Relaxed structures: KLuO2

Hydrostatic pressure was applied to KLuO2. The atoms and the lattice relaxed at each pressure.

KLuO2 (P63/mmc), relaxed in HSE06 (VASP):
{"group": "P6_3/mmc", "cell": {"a": 3.392, "c": 12.433}, "sites": [["K", "2c", "1/3", "2/3", 0.25], ["Lu", "2a", 0, 0, 0], ["O", "4f", "1/3", "2/3", 0.5919]]}

KLuO2 (P63/mmc), relaxed in OFR2 (VASP):
{"group": "P6_3/mmc", "cell": {"a": 3.352, "c": 12.293}, "sites": [["K", "2c", "1/3", "2/3", 0.25], ["Lu", "2a", 0, 0, 0], ["O", "4f", "1/3", "2/3", 0.5929]]}

KLuO2 (P63/mmc), relaxed in AM05 (SIESTA):
{"group": "P6_3/mmc", "cell": {"a": 3.365, "c": 12.347}, "sites": [["K", "2c", "1/3", "2/3", 0.25], ["Lu", "2a", 0, 0, 0], ["O", "4f", "1/3", "2/3", 0.5923]]}

KLuO2 (P63/mmc), at 5 GPa, relaxed in HSE06 (VASP):
{"group": "P6_3/mmc", "cell": {"a": 3.344, "c": 12.17}, "sites": [["K", "2c", "1/3", "2/3", 0.25], ["Lu", "2a", 0, 0, 0], ["O", "4f", "1/3", "2/3", 0.5939]]}

KLuO2 (P63/mmc), at 5 GPa, relaxed in PBEsol (ABINIT):
{"group": "P6_3/mmc", "cell": {"a": 3.304, "c": 12.033}, "sites": [["K", "2c", "1/3", "2/3", 0.25], ["Lu", "2a", 0, 0, 0], ["O", "4f", "1/3", "2/3", 0.5945]]}

KLuO2 (P63/mmc), at 5 GPa, relaxed in r2SCAN (VASP):
{"group": "P6_3/mmc", "cell": {"a": 3.33, "c": 12.147}, "sites": [["K", "2c", "1/3", "2/3", 0.25], ["Lu", "2a", 0, 0, 0], ["O", "4f", "1/3", "2/3", 0.5943]]}

KLuO2 (P63/mmc), at 5 GPa, relaxed in OFR2 (VASP):
{"group": "P6_3/mmc", "cell": {"a": 3.309, "c": 12.059}, "sites": [["K", "2c", "1/3", "2/3", 0.25], ["Lu", "2a", 0, 0, 0], ["O", "4f", "1/3", "2/3", 0.5948]]}

KLuO2 (P63/mmc), at 5 GPa, relaxed in AM05 (SIESTA):
{"group": "P6_3/mmc", "cell": {"a": 3.316, "c": 12.089}, "sites": [["K", "2c", "1/3", "2/3", 0.25], ["Lu", "2a", 0, 0, 0], ["O", "4f", "1/3", "2/3", 0.5943]]}

KLuO2 (P63/mmc), at 10 GPa, relaxed in HSE06 (VASP):
{"group": "P6_3/mmc", "cell": {"a": 3.305, "c": 11.957}, "sites": [["K", "2c", "1/3", "2/3", 0.25], ["Lu", "2a", 0, 0, 0], ["O", "4f", "1/3", "2/3", 0.5955]]}

KLuO2 (P63/mmc), at 10 GPa, relaxed in PBEsol (ABINIT):
{"group": "P6_3/mmc", "cell": {"a": 3.265, "c": 11.837}, "sites": [["K", "2c", "1/3", "2/3", 0.25], ["Lu", "2a", 0, 0, 0], ["O", "4f", "1/3", "2/3", 0.5961]]}

KLuO2 (P63/mmc), at 10 GPa, relaxed in r2SCAN (VASP):
{"group": "P6_3/mmc", "cell": {"a": 3.292, "c": 11.956}, "sites": [["K", "2c", "1/3", "2/3", 0.25], ["Lu", "2a", 0, 0, 0], ["O", "4f", "1/3", "2/3", 0.5958]]}

KLuO2 (P63/mmc), at 10 GPa, relaxed in OFR2 (VASP):
{"group": "P6_3/mmc", "cell": {"a": 3.27, "c": 11.868}, "sites": [["K", "2c", "1/3", "2/3", 0.25], ["Lu", "2a", 0, 0, 0], ["O", "4f", "1/3", "2/3", 0.5963]]}

KLuO2 (P63/mmc), at 10 GPa, relaxed in AM05 (SIESTA):
{"group": "P6_3/mmc", "cell": {"a": 3.276, "c": 11.887}, "sites": [["K", "2c", "1/3", "2/3", 0.25], ["Lu", "2a", 0, 0, 0], ["O", "4f", "1/3", "2/3", 0.5959]]}

KLuO2 (P63/mmc), at 20 GPa, relaxed in HSE06 (VASP):
{"group": "P6_3/mmc", "cell": {"a": 3.242, "c": 11.646}, "sites": [["K", "2c", "1/3", "2/3", 0.25], ["Lu", "2a", 0, 0, 0], ["O", "4f", "1/3", "2/3", 0.5979]]}

KLuO2 (P63/mmc), at 20 GPa, relaxed in PBEsol (ABINIT):
{"group": "P6_3/mmc", "cell": {"a": 3.202, "c": 11.541}, "sites": [["K", "2c", "1/3", "2/3", 0.25], ["Lu", "2a", 0, 0, 0], ["O", "4f", "1/3", "2/3", 0.5985]]}

KLuO2 (P63/mmc), at 20 GPa, relaxed in r2SCAN (VASP):
{"group": "P6_3/mmc", "cell": {"a": 3.23, "c": 11.659}, "sites": [["K", "2c", "1/3", "2/3", 0.25], ["Lu", "2a", 0, 0, 0], ["O", "4f", "1/3", "2/3", 0.5982]]}

KLuO2 (P63/mmc), at 20 GPa, relaxed in OFR2 (VASP):
{"group": "P6_3/mmc", "cell": {"a": 3.208, "c": 11.575}, "sites": [["K", "2c", "1/3", "2/3", 0.25], ["Lu", "2a", 0, 0, 0], ["O", "4f", "1/3", "2/3", 0.5986]]}

KLuO2 (P63/mmc), at 20 GPa, relaxed in AM05 (SIESTA):
{"group": "P6_3/mmc", "cell": {"a": 3.211, "c": 11.576}, "sites": [["K", "2c", "1/3", "2/3", 0.25], ["Lu", "2a", 0, 0, 0], ["O", "4f", "1/3", "2/3", 0.5983]]}
